Relaxed structures: AlZr on amorphous HfSiO4

The learned potential PET-MAD made the oxide and the electrode by melting and quenching. DFT then relaxed the atoms toward forces of 0.1 eV/Å.

A periodic stack of oxide and electrode (Al31Hf19O76Si19Zr30), relaxed in r2SCAN:
175
Lattice="10.5 0 0 0 10.5 0 0 0 27.0342" pbc="T T T"
O 7.418 7.524 0.201
O 7.1 2.709 0.402
Si 10.42 2.24 0.536
O 1.421 1.571 0.667
O 2.134 9.459 0.678
O 5.872 9.661 0.691
O 0.551 6.897 1.056
Hf 10.488 8.787 1.129
O 8.641 9.573 1.071
O 4.146 6.982 1.168
Si 7.211 8.8 1.165
Hf 6.015 1.263 1.306
O 6.118 5.256 1.384
O 9.093 5.175 1.775
O 4.014 1.347 1.898
O 9.552 2.212 1.884
Hf 7.511 4.036 2.069
Si 4.719 5.771 2.057
Si 10.243 6.168 2.247
Hf 2.286 0.259 2.273
O 3.685 4.522 2.308
O 7.3 0.769 2.625
O 0.343 10.241 2.571
O 5.866 2.832 2.731
O 6.997 8.271 2.685
O 9.525 7.586 2.808
Hf 4.036 2.87 3.284
Hf 9.154 0.702 3.396
O 0.72 5.63 3.394
O 3.135 9.358 3.367
O 4.988 6.358 3.531
Si 8.235 8.123 3.728
O 2.256 1.592 3.874
O 7.415 4.571 3.973
O 8.702 9.513 4.319
O 7.925 7.027 4.84
Si 3.005 8.831 4.896
O 9.618 1.647 5.042
Si 4.576 6.394 5.084
O 1.695 7.914 5.084
Si 7.327 5.568 5.222
Hf 1.351 5.959 5.198
O 4.097 2.339 5.334
O 3.257 5.457 5.343
Si 2.822 1.316 5.397
O 4.269 7.953 5.432
O 0.301 4.207 5.755
O 2.948 10.234 5.77
O 5.844 5.772 5.858
O 8.25 5.011 6.413
O 1.895 1.886 6.596
Hf 10.318 2.136 6.808
Si 9.788 4.939 6.823
O 0.038 6.396 6.845
Zr 3.686 2.893 7.772
O 9.871 3.834 7.983
Al 9.901 10.208 8.194
Zr 2.271 0.384 8.476
Al 7.954 1.366 8.583
Zr 0.015 7.515 8.674
Al 5.291 0.565 8.774
Al 6.154 3.422 9.075
Al 3.905 4.921 9.817
Al 2.736 7.908 9.807
Al 1.654 2.992 9.906
Zr 9.023 3.832 9.96
Al 5.65 7.328 10.042
Al 8.2 6.473 10.05
Zr 7.872 9.394 10.097
Al 4.079 2.018 10.513
Al 0.55 9.529 10.482
Al 9.773 1.272 10.695
Zr 1.073 5.727 10.857
Zr 6.691 1.42 11.243
Zr 4.574 9.682 11.286
Al 1.963 0.787 11.514
Al 9.658 7.893 11.783
Zr 6.139 4.424 11.966
Al 3.251 3.885 12.249
Zr 3.985 6.666 12.176
Al 9.168 5.33 12.478
Zr 0.631 3.13 12.731
Zr 6.951 7.259 12.691
Al 8.444 2.761 12.814
Zr 1.994 8.536 12.888
Zr 10.261 0.07 13.243
Al 1.656 5.669 13.543
Zr 3.71 1.14 13.639
Zr 7.295 10.048 13.568
Al 6.222 2.467 14.194
Zr 9.986 7.292 14.496
Al 5.277 5.984 14.568
Zr 4.668 8.855 14.852
Zr 7.838 4.881 15.012
Zr 3.568 3.914 15.202
Zr 9.011 1.925 15.448
Al 1.4 2.033 15.368
Al 0.198 4.577 15.447
Al 7.245 7.648 15.489
Zr 1.842 9.679 15.654
Al 6.417 0.536 15.997
Zr 2.381 6.529 16.066
Zr 9.178 9.554 16.435
Zr 3.713 1.204 16.834
Al 6.306 3.171 16.839
Zr 5.638 6.169 17.408
Zr 9.002 6.522 17.432
Al 3.704 8.597 17.575
Al 8.92 3.634 17.716
Zr 0.407 0.857 17.834
Al 0.846 8.131 17.816
Zr 1.358 3.621 17.878
Zr 6.547 9 17.93
Al 7.876 1.112 18.154
Al 4.093 3.883 18.2
Al 2.912 6.138 18.805
O 7.217 6.887 18.804
O 6.628 8.933 20.122
Si 7.106 7.395 20.361
O 2.956 6.315 20.675
Hf 7.139 0.263 20.856
O 6.195 3.75 20.891
O 5.35 0.878 21.033
Hf 4.761 5.087 20.952
O 8.589 7.459 21.009
O 6.039 6.552 21.198
O 10.376 9.655 21.22
O 0.598 7.148 21.302
Si 9.904 8.149 21.6
O 2.9 0.086 21.706
Si 1.819 6.249 21.84
O 7.939 1.891 21.882
Si 4.151 1.039 22.077
Si 7.1 3.334 22.124
O 1.331 4.745 22.116
O 3.666 2.57 22.216
O 0.922 2.133 22.259
O 8.426 4.227 22.446
Hf 1.115 0.118 22.457
O 7.707 9.658 22.475
O 3.962 5.072 22.827
Hf 9.618 2.708 22.934
Hf 2.315 3.504 23.325
O 2.212 6.938 23.296
O 9.753 8.268 23.302
O 6.218 3.189 23.468
O 4.716 0.574 23.567
Si 8.205 8.857 23.742
O 10.062 0.759 23.82
O 1.603 9.628 24.143
O 7.485 7.494 24.15
O 0.029 3.713 24.369
Hf 3.803 5.976 24.614
O 8.231 2.115 24.743
O 2.591 1.672 24.755
Hf 0.926 7.679 24.785
Si 4.112 1.034 24.98
O 2.681 4.503 25.031
Si 9.037 0.768 25.071
O 8.249 9.86 25.056
Hf 6.592 3.245 25.397
O 5.55 4.998 25.402
O 10.395 6.107 25.408
O 5.131 7.498 25.533
Si 9.891 4.595 25.598
O 8.218 4.734 25.641
Hf 6.928 6.487 25.701
O 2.622 7.391 25.793
O 5.17 1.853 25.896
O 3.665 10.271 25.927
Hf 1.586 0.13 25.971
O 0.212 9.031 26.154
O 9.962 1.075 26.398
O 10.361 3.7 26.885
Hf 4.007 8.401 26.892

A periodic stack of oxide and electrode (Al31Hf19O76Si19Zr30), relaxed in r2SCAN:
175
Lattice="10.5 0 0 0 10.5 0 0 0 27.0041" pbc="T T T"
O 9.928 8.862 0.005
O 1.049 4.363 0.144
O 3.572 5.314 0.171
O 1.595 7.529 0.236
O 2.055 10.459 0.334
O 8.608 0.903 0.367
O 4.785 0.804 0.492
O 3.085 2.699 0.687
Si 2.497 4.249 0.761
O 7.166 8.948 1.09
Hf 8.47 7.481 1.208
Hf 5.313 9.417 1.165
O 5.675 3.816 1.294
Hf 0.938 9.198 1.306
O 9.489 3.065 1.534
O 6.779 6.308 1.452
Si 9.269 1.47 1.73
O 9.426 5.616 1.771
Hf 4.649 2.215 1.959
O 0.101 0.609 2.118
Si 6.23 5.042 2.276
O 2.47 4.458 2.355
O 4.245 8.39 2.437
O 9.793 8.461 2.632
O 5.819 0.543 2.833
O 8.28 1.418 3.041
O 3.179 1.409 3.18
O 7.405 4.432 3.207
O 1.963 9.386 3.225
Hf 9.329 4.28 3.282
O 4.97 5.419 3.257
O 0.698 2.859 3.698
Si 1.681 4.182 3.723
Si 7.185 0.456 3.785
Si 3.386 8.651 3.768
Hf 1.31 0.857 3.909
O 0.623 5.376 3.984
O 7.842 9.492 3.982
O 5.05 3.01 4.063
Si 9.383 8.945 4.167
Si 4.444 4.497 4.488
O 3.02 7.296 4.568
O 4.234 9.631 4.713
Hf 4.468 1.069 4.849
O 2.878 4.029 4.758
O 10.253 10.198 4.829
O 9.483 7.668 5.124
O 6.569 0.954 5.198
O 9.194 4.533 5.346
O 2.397 0.835 5.61
O 4.536 5.472 5.8
Hf 10.403 6.094 5.903
Si 3.385 6.649 6.039
O 1.909 6.049 6.511
O 4.447 1.568 6.791
Zr 9.888 0.337 7.076
O 3.881 7.742 7.065
Zr 9.065 3.49 7.162
Si 2.835 0.774 7.285
Zr 6.791 1.4 7.389
Al 1.062 2.583 7.935
Zr 3.971 2.917 8.621
Zr 1.43 5.377 8.553
Al 3.45 8.372 8.633
Al 6.688 3.99 8.703
Al 9.29 6.398 8.707
Al 6.724 6.48 9.341
Zr 7.851 9.526 9.31
Al 5.122 0.19 9.518
Zr 0.304 8.725 9.569
Zr 2.319 0.459 9.71
Al 10.015 1.329 9.75
Al 9.357 4.003 9.968
Zr 7.332 1.834 10.48
Al 1.638 3.217 10.559
Zr 3.778 5.465 10.607
Al 5.47 8.224 10.658
Zr 2.663 8.188 11.278
Al 4.335 2.561 11.423
Zr 8.418 7.605 11.4
Zr 0.477 5.791 11.531
Zr 6.941 4.636 11.649
Al 9.482 10.275 11.735
Al 4.427 10.433 12.226
Al 6.976 9.893 12.459
Zr 9.713 2.859 12.564
Zr 1.5 0.712 12.703
Al 2.027 3.681 13.085
Al 4.594 4.481 13.213
Zr 5.432 7.285 13.317
Al 2.674 6.355 13.413
Al 8.856 5.824 13.508
Zr 0.282 8.123 13.539
Zr 6.461 2.241 13.674
Al 3.051 8.973 13.979
Al 3.638 1.801 14.231
Al 7.94 8.314 14.451
Zr 9.034 0.532 14.56
Al 6.646 4.959 14.713
Zr 0.642 5.121 15.054
Zr 5.595 10.139 15.056
Al 8.688 3.371 15.27
Zr 0.958 2.469 15.585
Zr 3.759 5.051 15.859
Al 1.591 7.48 16.228
Al 10.127 9.07 16.215
Zr 2.191 10.429 16.166
Al 4.048 8.097 16.267
Zr 8.934 6.276 16.358
Al 6.158 6.839 16.422
Al 4.689 2.207 16.516
Al 7.202 1.511 16.63
Zr 7.629 9.264 17.297
Zr 6.695 4.194 17.38
Al 9.667 3.851 17.641
Zr 9.762 0.932 17.725
Al 1.307 5.448 17.856
Zr 10.135 7.713 18.691
O 0.05 1.165 19.918
O 0.352 9.093 20.239
O 10.038 3.882 20.681
O 9.633 6.632 20.697
O 7.5 4.804 20.849
Si 0.383 2.533 20.877
O 1.996 2.706 20.902
O 4.785 2.859 20.943
Si 9.057 5.144 21.142
Si 10.417 10.484 21.151
Si 3.421 2.339 21.635
O 8.968 9.839 21.622
Hf 5.829 4.333 21.848
O 4.575 5.8 21.829
Hf 0.419 7.881 21.907
O 3.38 0.767 22.043
O 2.463 8.157 21.985
O 10.321 1.588 22.149
O 0.902 9.979 22.427
O 1.185 6.01 22.622
O 9.216 5.183 22.776
Hf 3.199 6.575 22.937
O 3.484 3.252 23.003
O 6.668 0.238 23.157
Hf 8.196 9.416 23.342
Hf 2.875 9.817 23.251
O 0.68 3.536 23.374
O 7.064 7.749 23.353
Si 0.159 5.03 23.491
O 6.264 4.278 23.741
O 9.897 8.144 23.732
O 4.414 8.176 23.723
Hf 0.414 1.719 24.17
Si 5.883 7.892 24.439
Si 6.021 0.31 24.622
Si 3.258 3.626 24.552
O 3.162 5.262 24.561
O 1.826 0.292 24.671
O 9.169 0.306 24.668
O 4.403 0.401 24.678
O 2.051 7.712 24.672
O 0.072 5.534 25.024
O 2.096 2.662 25.191
O 6.426 9.285 25.21
O 5.584 6.59 25.384
O 6.907 1.393 25.489
O 4.508 3.153 25.481
O 9.625 2.526 25.577
Hf 0.11 7.584 25.574
Hf 5.98 4.561 25.662
Si 8.511 1.322 25.813
Hf 3.142 1.128 26.229
Hf 3.264 7.044 26.202
O 7.709 4.136 26.331
O 9.005 6.607 26.485
O 4.293 8.584 26.702
Hf 9.571 4.615 26.901

A periodic stack of oxide and electrode (Al31Hf19O76Si19Zr30), relaxed in r2SCAN:
175
Lattice="10.5 0 0 0 10.5 0 0 0 26.2194" pbc="T T T"
Hf 8.226 2.627 0.03
Hf 1.286 1.833 0.145
O 5.318 9.299 0.177
O 9.849 1.636 0.377
Hf 9.969 6.256 0.753
O 3.097 5.29 0.855
O 0.937 7.643 0.964
Si 1.881 8.932 0.997
O 7.776 9.61 1.022
O 5.193 7.038 1.599
O 8.549 7.089 1.65
Si 4.838 8.618 1.588
O 1.079 10.265 1.611
O 2.008 2.422 1.924
O 3.252 8.78 1.862
O 4.784 3.455 2.016
O 7.6 2.809 2.095
O 0.056 4.87 2.064
Hf 4.179 5.608 2.412
Si 3.418 2.571 2.623
Si 6.257 3.411 2.769
Hf 7.95 8.648 2.783
O 5.707 9.23 2.82
O 4.087 1.191 3.045
Si 0.332 10.335 3.124
O 6.296 5.008 3.19
O 9.789 9.128 3.232
O 10.043 1.21 3.422
Si 10.348 4.869 3.645
O 3.021 6.489 3.683
O 3.201 3.683 3.841
O 7.42 0.08 4.04
O 8.755 4.668 3.995
Hf 8.307 1.81 4.134
O 6.218 2.563 4.139
O 7.504 7.192 4.144
Hf 5.319 0.234 4.218
O 1.525 10.152 4.197
Si 7.442 5.629 4.337
O 0.401 6.271 4.256
O 0.626 3.655 4.438
Si 1.895 6.529 4.841
O 3.946 9.596 5.036
Si 2.115 3.717 5.105
Si 2.373 9.46 5.376
O 1.93 7.922 5.609
O 2.176 5.215 5.805
O 6.982 5.151 5.783
O 7.954 2.041 6.039
O 5.314 1.255 6.086
O 2.577 2.693 6.23
Hf 6.111 3.275 6.475
O 4.687 4.742 6.534
O 2.135 10.236 6.784
Hf 3.683 1.149 7.343
Zr 7.015 0.659 7.505
Zr 5.967 6.072 7.647
Zr 3.308 4.346 7.964
Al 4.849 8.902 8.13
Al 7.484 8.465 8.177
Al 0.018 1.388 8.427
Al 1.692 9.68 8.582
Al 7.712 4.173 8.856
Al 0.374 7.074 8.859
Al 2.434 2.109 9.635
Zr 5.376 2.528 9.611
Zr 9.479 9.579 9.719
Al 8.378 1.821 9.777
Zr 2.977 7.089 9.879
Zr 8.376 6.573 10.117
Zr 0.089 4.003 10.231
Al 6.692 10.349 10.25
Al 5.488 5.292 10.326
Al 5.699 7.883 10.341
Zr 3.847 10.204 10.564
Al 2.962 4.438 10.88
Al 0.473 1.152 11.02
Al 0.275 6.497 11.552
Zr 7.781 3.802 11.761
Zr 1.204 9.106 11.93
Zr 8.521 0.697 12.383
Al 5.562 1.481 12.354
Al 6.711 6.545 12.422
Zr 2.736 2.087 12.465
Al 8.845 8.314 12.668
Al 6.122 9.347 12.769
Al 10.393 3.055 12.902
Zr 3.842 7.414 12.889
Zr 4.874 4.427 13.075
Zr 1.697 5.151 13.446
Al 0.564 0.639 13.923
Zr 9.012 5.655 13.959
Zr 3.3 10.197 14.087
Al 7.206 2.357 14.203
Zr 1.049 8.028 14.739
Al 4.728 2.291 15.07
Zr 6.361 7.418 15.065
Zr 8.653 10.006 15.145
Zr 2.056 2.813 15.391
Al 5.811 10.349 15.367
Al 6.455 4.502 15.519
Zr 9.564 2.812 15.57
Zr 3.462 5.796 15.565
Al 0.5 5.354 16.237
Al 9.034 7.469 16.24
Al 1.319 0.152 16.453
Zr 3.875 8.499 16.519
Zr 7.027 1.87 17.039
Al 4.062 3.621 17.363
Zr 3.978 0.799 17.475
Al 9.508 0.737 17.616
Zr 8.3 5.064 17.557
Al 5.577 6.21 17.609
Zr 6.876 9.194 17.616
Zr 1.059 2.833 18.174
Si 0.202 5.911 18.728
Al 6.059 3.906 18.947
O 0.494 7.394 19.388
O 1.067 4.654 19.532
O 9.211 5.567 19.493
O 3.535 10.405 19.706
O 6.29 9.34 19.866
O 1.739 1.869 19.953
O 8.853 8.917 19.977
O 0.919 9.772 20.321
Si 2.083 0.382 20.44
Si 10.411 8.497 20.419
Si 4.753 9.587 20.534
O 6.12 4.188 20.785
O 4.212 8.122 20.849
Si 7.489 8.625 20.792
Hf 7.855 5.143 20.892
O 7.156 7.064 21.033
O 3.625 4.991 21.306
Hf 1.715 4.524 21.415
O 1.795 6.514 21.563
O 8.869 3.663 21.842
O 5.032 10.496 21.818
O 10.154 7.997 21.947
O 2.399 0.504 22.075
O 8.351 0.975 22.17
Hf 3.656 6.948 22.342
O 7.289 9.105 22.337
O 0.278 2.089 22.481
Hf 4.939 3.955 22.458
Si 9.15 2.26 22.598
O 2.668 3.066 22.748
O 6.192 2.503 22.851
O 0.363 5.016 22.865
Hf 6.545 0.589 23.018
Si 1.765 1.719 22.983
O 5.339 5.887 22.981
O 7.949 5.78 23.09
O 2.258 8.456 23.141
Hf 0.808 7.061 23.273
Hf 6.669 7.403 23.366
O 4.801 8.352 23.63
O 2.626 5.989 24.044
Hf 9.293 4.763 24.068
Hf 3.378 9.776 24.113
O 8.836 2.708 24.181
O 4.664 0.923 24.328
O 1.795 1.025 24.439
O 4.628 3.783 24.52
O 7.186 0.015 24.827
O 10.151 6.477 24.887
Si 4.82 2.277 25.248
O 7.225 7.922 25.155
Hf 2.835 4.489 25.332
O 1.069 3.618 25.482
O 2.424 9.389 25.763
Si 6.929 9.349 25.911
O 6.242 2.333 25.983
O 3.436 2.413 26.09
O 8.747 4.547 26.061

A periodic stack of oxide and electrode (Al31Hf19O76Si19Zr30), relaxed in r2SCAN:
175
Lattice="10.5 0 0 0 10.5 0 0 0 26.1951" pbc="T T T"
Si 6.643 7.572 0.035
O 9.36 2.558 0.142
O 3.241 7.696 0.244
O 3.93 3.628 0.263
Si 0.345 2.015 0.411
O 0.225 0.328 0.536
O 6.701 2.947 0.673
O 3.485 0.091 0.925
Hf 4.973 1.911 0.87
O 2.053 5.343 0.863
Si 8.209 3.219 1.099
O 8.543 4.798 1.185
Hf 1.505 7.152 1.292
O 9.809 8.775 1.487
O 6.964 7.614 1.656
O 0.993 2.558 1.783
O 4.325 5.537 2.03
Si 0.28 9.967 1.995
O 1.753 9.171 2.13
Hf 2.779 3.852 2.229
O 6.169 0.888 2.262
Hf 8.533 6.423 2.297
Si 3.307 9.83 2.345
O 3.831 2.299 2.456
O 4.497 8.778 2.462
O 8.481 2.372 2.564
O 0.013 6.497 2.635
O 0.112 0.433 3.221
Si 7.184 1.547 3.321
O 2.572 6.756 3.508
O 1.178 4.207 3.564
Si 4.085 6.009 3.576
Hf 6.119 8.559 3.553
O 7.802 5.331 3.71
O 3.14 0.074 3.772
Hf 0.062 2.48 3.876
O 8.19 7.951 3.872
O 7.796 0.21 4.083
O 3.728 4.537 4.213
O 5.271 6.891 4.207
O 6.703 2.587 4.433
Hf 0.924 6.046 4.482
O 0.275 8.372 4.942
O 5.385 9.762 4.921
O 1.597 1.914 5.042
O 9.53 3.84 5.002
Si 4.086 0.177 5.138
Si 8.363 4.946 5.167
Si 9.192 8.015 5.159
O 9.348 6.361 5.527
O 9.76 0.946 5.596
O 4.388 1.714 5.584
Si 8.291 0.24 5.669
Hf 1.067 10.429 5.711
Hf 2.957 3.368 5.904
O 1.712 5.08 5.976
O 8.523 9.158 6.099
O 7.186 4.639 6.222
O 3.024 10.022 6.193
Hf 6.175 2.698 6.395
O 7.251 0.982 6.614
O 4.601 3.996 7.005
Zr 0.857 4.615 7.837
Zr 6.057 5.491 8.067
Al 1.449 1.894 8.189
Zr 2.654 9.947 8.402
Al 3.035 6.953 8.493
Al 9.395 2.511 8.681
Al 0.442 8.033 8.665
Al 5.449 8.345 8.94
Zr 3.552 3.788 9.044
Al 8.04 7.473 8.992
Al 4.877 1.135 9.286
Al 6.831 3.041 9.298
Al 9.249 5.117 9.603
Zr 7.586 10.472 10.104
Al 0.228 0.266 10.174
Al 0.791 3.282 10.453
Al 1.447 5.838 10.485
Al 2.141 8.318 10.767
Zr 4.388 6.295 10.886
Al 2.768 1.528 11.074
Zr 7.061 5.195 11.287
Al 6.807 8.024 11.252
Zr 9.715 7.908 11.4
Zr 4.523 9.749 11.418
Zr 8.641 2.6 11.493
Zr 5.549 2.496 11.795
Al 2.905 4.029 12.148
Al 9.483 0.115 12.423
Al 9.906 5.095 12.393
Zr 1.626 10.025 13.003
Zr 6.837 10.343 13.079
Zr 0.641 2.544 13.29
Zr 2.328 6.844 13.291
Al 5.373 7.529 13.311
Al 4.933 4.968 13.48
Al 7.93 6.754 13.553
Zr 3.64 1.72 14.057
Zr 7.739 3.726 14.13
Al 9.753 8.716 14.271
Al 4.104 9.383 14.377
Zr 10.169 6.094 15.216
Zr 8.951 0.776 15.292
Zr 2.493 4.314 15.386
Al 6.09 1.312 15.476
Zr 6.93 8.815 15.552
Al 5.336 4.011 15.815
Al 10.182 3.318 15.873
Zr 1.783 8.563 15.878
Zr 4.417 6.897 16.14
Al 7.335 5.921 16.187
Zr 1.605 1.105 16.254
Al 4.277 9.977 16.93
Al 7.463 3.037 17.027
Zr 9.623 8.526 17.257
Al 1.688 6.24 17.396
Zr 4.186 2.259 17.688
Zr 7.096 0.305 17.967
Al 9.638 1.796 17.962
Zr 9.494 5.177 18.069
Zr 1.418 3.408 18.401
Zr 1.807 9.641 18.83
O 9.455 7.181 18.91
Si 9.642 10.432 19.463
O 8.036 9.7 19.751
O 4.248 2.495 19.873
O 6.374 0.956 20.124
Si 10.162 7.168 20.369
O 1.565 3.148 20.525
O 10.436 5.557 20.548
O 0.964 8.153 20.593
Si 5.553 2.201 20.816
Si 6.984 10.125 20.919
O 2.317 10.414 20.861
O 10.01 0.035 21.098
O 5.838 8.983 21.058
O 6.47 3.467 21.194
Hf 2.831 1.778 21.392
O 9.09 7.637 21.483
O 2.781 5.416 21.79
Hf 1.004 4.566 21.918
O 4.782 1.608 22.127
Hf 0.827 9.621 22.138
O 7.423 0.071 22.38
O 4.366 7.287 22.428
Si 5.531 8.384 22.539
Si 3.765 5.888 22.93
O 2.496 3.091 23.018
Hf 6.688 4.129 23.039
O 1.374 0.899 23.05
O 0.022 3.319 23.186
O 8.239 5.271 23.234
O 6.855 7.748 23.183
O 0.502 6.471 23.26
Hf 8.737 7.149 23.318
O 4.91 4.932 23.535
O 4.973 9.571 23.516
Si 1.211 2.377 23.725
O 9.959 8.983 23.769
O 6.935 2.531 24.026
O 2.207 8.683 23.954
Hf 6.517 0.639 24.072
O 2.84 6.158 24.344
Si 1.502 7.242 24.295
O 7.961 0.028 25.307
O 4.877 0.852 25.292
O 1.291 2.25 25.337
Hf 3.945 9.431 25.355
O 8.174 7.662 25.557
Hf 9.391 9.323 25.624
O 0.645 7.439 25.697
O 5.882 6.213 25.85
O 5.72 8.829 25.889
Hf 4.019 5.588 26.151

A periodic stack of oxide and electrode (Al31Hf19O76Si19Zr30), relaxed in r2SCAN:
175
Lattice="10.5 0 0 0 10.5 0 0 0 27.285" pbc="T T T"
O 3.992 0.757 0.021
O 1.765 9.75 0.2
O 10.436 2.842 0.33
O 4.606 8.408 0.254
O 7.06 5.102 0.819
Si 5.928 3.929 0.962
O 9.81 0.063 1.147
O 4.434 4.661 1.072
Hf 0.981 6.468 1.571
O 7.977 7.673 1.578
O 9.644 5.704 1.695
O 3.132 6.609 1.795
Si 4.903 8.965 1.789
Hf 8.05 9.698 1.848
Si 1.955 9.838 1.839
O 6.101 10.032 1.846
Hf 10.308 1.859 1.984
O 1.787 4.497 2.06
Si 3.281 5.02 2.208
O 3.479 9.535 2.326
O 6.224 3.235 2.378
O 1.027 8.57 2.389
O 1.477 0.755 2.514
O 8.331 1.629 2.538
O 5.394 7.644 2.587
Hf 7.795 6.108 3.005
Si 7.467 2.768 3.337
O 8.409 4.13 3.529
O 8.946 9.315 3.555
O 3.958 4.886 3.682
O 0.963 6.432 3.678
O 0.164 2.739 3.789
Hf 10.45 8.251 4.206
Hf 10.44 4.763 4.349
O 9.149 6.635 4.286
O 3.615 1.924 4.425
Hf 4.841 6.984 4.373
O 6.475 6.019 4.455
O 6.796 2.212 4.685
Hf 1.715 1.759 4.798
O 1.818 4.109 5.068
Si 3.279 4.747 5.245
O 4.961 8.713 5.225
O 1.13 10.297 5.161
Hf 5.113 2.021 5.699
O 3.426 6.285 5.659
O 4.341 3.888 6.149
O 0.144 8.349 6.217
O 4.609 0.375 6.603
Si 4.309 9.317 6.558
O 1.751 1.954 6.729
Si 1.183 9.619 6.709
O 2.721 8.959 6.751
Al 9.654 4.862 7.202
O 4.882 8.538 7.861
Al 8.341 0.241 7.983
Zr 9.624 7.717 8.017
Zr 5.323 4.152 8.158
Al 1.28 5.975 8.205
Zr 1.288 2.72 8.501
Al 8.757 2.805 8.639
Al 7.683 5.785 8.826
Al 6.226 1.512 8.923
Zr 3.215 7.91 9.108
Zr 6.521 8.585 9.146
Al 0.994 10.162 9.258
Al 2.895 4.788 9.661
Al 9.129 9.588 10.078
Zr 10.122 4.877 10.314
Al 0.517 7.688 10.491
Al 4.512 10.351 10.544
Zr 5.354 5.912 10.585
Zr 4.654 2.855 10.86
Al 2.314 1.358 10.953
Zr 7.283 3.546 10.993
Zr 10.018 1.615 11.141
Zr 8.243 7.331 11.305
Zr 7.195 0.361 11.614
Al 2.618 6.491 11.627
Zr 2.283 9.195 12.099
Zr 1.868 3.831 12.369
Zr 5.324 8.23 12.416
Al 9.835 9.475 12.613
Al 9.291 3.802 12.975
Al 4.623 4.772 13.106
Al 7.204 5.635 13.148
Zr 4.48 1.161 13.18
Zr 0.081 6.477 13.292
Al 1.422 1.187 13.587
Zr 6.735 3.035 14.264
Al 6.612 10.267 14.406
Zr 2.71 6.594 14.477
Zr 9.239 0.851 14.692
Zr 8.393 8.177 14.745
Zr 3.9 9.368 14.782
Al 0.919 9.002 14.906
Zr 3.416 3.31 15.158
Zr 0.147 3.577 15.391
Zr 5.613 6.406 15.379
Al 8.326 5.297 15.574
Zr 2.01 0.93 16.438
Zr 5.365 1.239 16.404
Al 0.299 6.501 16.534
Al 8.012 2.678 16.754
Al 5.712 4.074 16.93
Al 7.929 10.22 16.99
Al 3.263 5.475 17.096
Al 5.722 8.911 17.08
Zr 2.825 8.338 17.218
Al 10.049 1.549 17.681
Zr 10.407 9.152 17.68
Zr 8.094 7.379 17.815
Al 1.388 3.71 17.865
Al 3.714 2.787 18.022
Al 5.282 6.617 18.286
O -0.001 9.185 19.811
O 5.407 5.952 20.04
O 8.325 7.313 19.971
Hf 3.631 4.895 20.095
Si 9.565 8.142 20.679
O 2.006 1.315 20.837
Hf 0.214 0.596 20.897
O 3.81 3.261 21.126
O 2.313 5.836 21.158
O 9.618 2.166 21.316
O 8.035 4.4 21.272
Hf 6.981 6.025 21.394
O 0.058 7.118 21.368
O 8.954 9.301 21.692
Si 3.195 1.91 21.773
O 0.145 4.528 21.841
Si 9.313 3.628 21.925
O 4.386 0.844 22.006
Si 0.942 5.932 22.001
O 6.404 9.244 22.399
O 8.013 7.143 22.665
O 0.629 10.441 22.72
Si 7.871 8.733 22.791
O 5.677 5.802 22.858
O 7.134 1.556 23.332
O 2.591 2.224 23.259
Hf 5.649 0.311 23.355
O 8.919 3.492 23.533
O 1.162 6.29 23.561
O 3.691 4.478 23.857
Si 7.559 2.822 24.235
Si 5.197 5.011 24.175
Si 1.056 10.252 24.233
O 8.183 9.258 24.304
Si 2.7 3.334 24.427
O 6.298 3.82 24.369
O 2.644 10.236 24.531
O 1.198 3.762 24.757
O 0.496 8.798 24.883
O 4.954 1.149 25.063
O 5.748 9.311 25.222
O 0.254 0.713 25.336
Hf 1.003 6.855 25.406
O 5.03 5.767 25.614
Si 7.282 8.879 25.624
O 8.224 2.531 25.672
O 2.91 7.769 25.673
Hf 10.069 3.324 25.764
O 3.314 2.925 25.89
O 9.753 5.32 25.964
O 7.431 7.321 25.98
Hf 3.826 9.726 26.025
Si 4.521 1.976 26.386
Hf 10.281 9.734 26.672
O 8.118 9.652 26.826
O 1.902 5.886 26.972
Hf 3.835 6.557 26.957
O 5.709 2.846 27.082
O 10.326 7.63 27.122
Hf 8.556 6.332 27.253
